Relaxed point defects in Y2Ni15Cu2 (R-3m)

Each is one defect in a periodic cell, named by the atoms that it adds and removes. Nearby atoms may have rearranged, and its site needn't be the most stable one. Unless it was free, the lattice is the bulk crystal's, which may come from another functional.

One Y vacancy (Cu8Ni60Y7, net moment 29.5 μB), relaxed in r2SCAN:
75
Lattice="0 9.5199 3.9821 8.2445 -4.76 3.9821 8.2445 4.76 -3.9821" pbc="T T T"
Cu 8.244 4.76 -2.693
Ni 6.186 3.572 -1.847
Ni 10.303 3.572 -1.847
Ni 8.244 7.137 -1.847
Y 4.121 2.379 -0.11
Y 12.368 2.379 -0.11
Y 8.244 9.522 -0.11
Ni 2.419 0 0.001
Ni 5.847 0.021 -0.01
Ni 10.642 0.021 -0.01
Ni 14.07 0 0.001
Ni 1.21 2.095 0.001
Ni 7.038 2.17 0.004
Ni 9.451 2.17 0.004
Ni 5.398 5.01 0.004
Ni 11.091 5.01 0.004
Ni 2.942 5.053 -0.01
Ni 13.547 5.053 -0.01
Ni 6.604 7.099 0.004
Ni 9.884 7.099 0.004
Ni 5.339 9.205 -0.01
Ni 11.15 9.205 -0.01
Ni 7.035 12.184 0.001
Cu 8.244 0.004 1.174
Cu 4.126 7.138 1.174
Cu 12.363 7.138 1.174
Ni 4.122 0.004 1.84
Ni 12.367 0.004 1.84
Ni 2.064 3.568 1.84
Ni 6.203 3.581 1.836
Ni 10.286 3.581 1.836
Ni 14.425 3.568 1.84
Ni 8.244 7.117 1.836
Ni 6.187 10.708 1.84
Ni 10.302 10.708 1.84
Ni 2.078 1.2 1.989
Ni 6.185 1.199 1.983
Ni 10.304 1.199 1.983
Ni 14.411 1.2 1.989
Ni 4.131 4.757 1.983
Ni 12.358 4.757 1.983
Ni 6.19 8.324 1.983
Ni 10.299 8.324 1.983
Ni 8.244 11.88 1.989
Ni 6.188 -1.183 2.138
Ni 10.301 -1.183 2.138
Ni 2.07 5.95 2.138
Ni 14.419 5.95 2.138
Ni 4.126 9.512 2.138
Ni 12.362 9.512 2.138
Ni 8.244 2.358 2.15
Ni 6.164 5.961 2.15
Ni 10.325 5.961 2.15
Cu 4.134 2.387 2.799
Cu 12.355 2.387 2.799
Cu 8.244 9.506 2.799
Y 8.244 4.76 3.845
Ni 7.034 -2.665 3.983
Ni 6.548 2.38 3.983
Ni 9.941 2.38 3.983
Ni 5.335 4.481 3.983
Ni 11.154 4.481 3.983
Ni 1.209 7.424 3.983
Ni 7.032 7.419 3.983
Ni 9.457 7.419 3.983
Y 8.244 -0.001 4.091
Y 4.121 7.14 4.091
Y 12.368 7.14 4.091
Ni 8.244 2.385 5.828
Ni 6.188 5.947 5.828
Ni 10.301 5.947 5.828
Ni 6.186 3.572 5.973
Ni 10.303 3.572 5.973
Ni 8.244 7.137 5.973
Cu 8.244 4.76 6.839

One Ni vacancy (Cu8Ni59Y8, net moment 26.9 μB), relaxed in r2SCAN:
75
Lattice="0 9.5199 3.9821 8.2445 -4.76 3.9821 8.2445 4.76 -3.9821" pbc="T T T"
Cu 8.233 4.751 -2.803
Ni 8.246 2.397 -1.985
Ni 8.258 7.116 -1.86
Ni 6.173 3.567 -1.841
Ni 10.307 3.569 -1.817
Y 4.086 2.315 -0.119
Y 12.371 2.372 -0.098
Y 8.262 9.533 -0.113
Ni 5.811 0 0
Ni 10.667 0 0
Ni 14.049 0 0
Ni 1.216 2.057 -0.015
Ni 7.025 2.106 0.006
Ni 9.455 2.095 0.007
Ni 2.914 5.036 0.007
Ni 5.333 5.024 0.001
Ni 11.156 5.031 -0.007
Ni 13.602 5.038 0.017
Ni 6.553 7.132 0
Ni 9.963 7.12 -0.04
Ni 7.029 12.181 0.004
Y 8.244 4.758 0.112
Cu 8.25 -0.004 1.18
Cu 4.118 7.149 1.193
Cu 12.372 7.139 1.168
Ni 2.074 3.55 1.826
Ni 6.174 3.565 1.845
Ni 8.246 7.141 1.834
Ni 10.299 10.717 1.835
Ni 4.139 -0.013 1.91
Ni 12.358 0.001 1.853
Ni 2.08 1.134 1.926
Ni 10.313 3.568 1.851
Ni 14.438 3.565 1.85
Ni 6.199 10.71 1.85
Ni 6.187 1.186 1.994
Ni 10.299 1.192 2.012
Ni 14.424 1.187 1.991
Ni 4.121 4.76 1.991
Ni 12.371 4.76 1.991
Ni 6.187 8.334 1.988
Ni 10.299 8.328 1.97
Ni 14.424 8.332 1.991
Ni 6.199 -1.19 2.132
Ni 10.299 -1.197 2.147
Ni 8.246 2.379 2.148
Ni 6.174 5.955 2.137
Ni 10.313 5.952 2.131
Ni 14.438 5.955 2.132
Ni 2.08 8.385 2.056
Ni 4.139 9.533 2.072
Ni 12.358 9.519 2.129
Ni 2.074 5.97 2.156
Cu 4.118 2.37 2.789
Cu 12.372 2.381 2.814
Cu 8.25 9.524 2.802
Y 8.244 4.762 3.87
Ni 7.029 -2.661 3.978
Ni 6.553 2.388 3.982
Ni 9.963 2.4 4.023
Ni 2.914 4.484 3.975
Ni 5.333 4.496 3.982
Ni 11.156 4.489 3.989
Ni 13.602 4.482 3.965
Ni 7.025 7.413 3.976
Ni 9.455 7.425 3.975
Ni 1.216 7.463 3.997
Y 8.262 -0.013 4.095
Y 12.371 7.148 4.08
Y 4.086 7.205 4.101
Ni 8.258 2.404 5.842
Ni 6.173 5.953 5.823
Ni 10.307 5.95 5.8
Ni 8.246 7.123 5.967
Cu 8.233 4.769 6.785

One Cu vacancy (Cu7Ni60Y8, net moment 28 μB), relaxed in r2SCAN:
75
Lattice="0 9.5199 3.9821 8.2445 -4.76 3.9821 8.2445 4.76 -3.9821" pbc="T T T"
Ni 6.182 3.569 -1.867
Ni 10.307 3.569 -1.867
Ni 8.244 7.142 -1.867
Y 4.132 2.386 -0.117
Y 12.357 2.386 -0.117
Y 8.244 9.508 -0.117
Ni 2.452 0 0.01
Ni 14.037 0 0.01
Ni 1.226 2.124 0.01
Ni 7.034 2.107 -0.01
Ni 9.455 2.107 -0.01
Ni 15.263 2.124 0.01
Y 8.244 4.76 -0.001
Ni 5.342 5.038 -0.01
Ni 11.147 5.038 -0.01
Ni 6.553 7.135 -0.01
Ni 9.936 7.135 -0.01
Ni 7.018 12.156 0.01
Ni 9.471 12.156 0.01
Cu 8.244 -0.005 1.178
Cu 4.118 7.142 1.178
Cu 12.371 7.142 1.178
Ni 4.126 0.009 1.843
Ni 12.363 0.009 1.843
Ni 2.071 3.568 1.843
Ni 6.189 3.573 1.842
Ni 10.3 3.573 1.842
Ni 14.418 3.568 1.843
Ni 8.244 7.134 1.842
Ni 6.19 10.702 1.843
Ni 10.299 10.702 1.843
Ni 8.244 -2.398 2.009
Ni 2.058 1.188 1.974
Ni 6.188 1.195 1.989
Ni 10.301 1.195 1.989
Ni 14.43 1.188 1.974
Ni 4.129 4.762 1.989
Ni 12.36 4.762 1.989
Ni 2.046 8.339 2.009
Ni 6.185 8.324 1.989
Ni 10.304 8.324 1.989
Ni 14.443 8.339 2.009
Ni 8.244 11.903 1.974
Ni 6.19 -1.185 2.132
Ni 10.299 -1.185 2.132
Ni 8.244 2.386 2.128
Ni 6.188 5.947 2.128
Ni 10.301 5.947 2.128
Ni 2.069 5.953 2.132
Ni 14.42 5.953 2.132
Ni 4.123 9.512 2.132
Ni 12.365 9.512 2.132
Cu 4.129 2.384 2.802
Cu 12.36 2.384 2.802
Cu 8.244 9.512 2.802
Y 8.244 4.76 3.943
Ni 5.334 0.283 3.981
Ni 11.155 0.283 3.981
Ni 6.555 2.386 3.986
Ni 9.934 2.386 3.986
Ni 2.913 4.478 3.981
Ni 5.344 4.483 3.986
Ni 11.145 4.483 3.986
Ni 13.576 4.478 3.981
Ni 7.034 7.41 3.986
Ni 9.455 7.41 3.986
Ni 5.823 9.518 3.981
Ni 10.666 9.518 3.981
Y 8.244 0.013 4.091
Y 4.133 7.134 4.091
Y 12.356 7.134 4.091
Ni 8.244 2.39 5.856
Ni 6.192 5.945 5.856
Ni 10.297 5.945 5.856
Cu 8.244 4.76 7.065
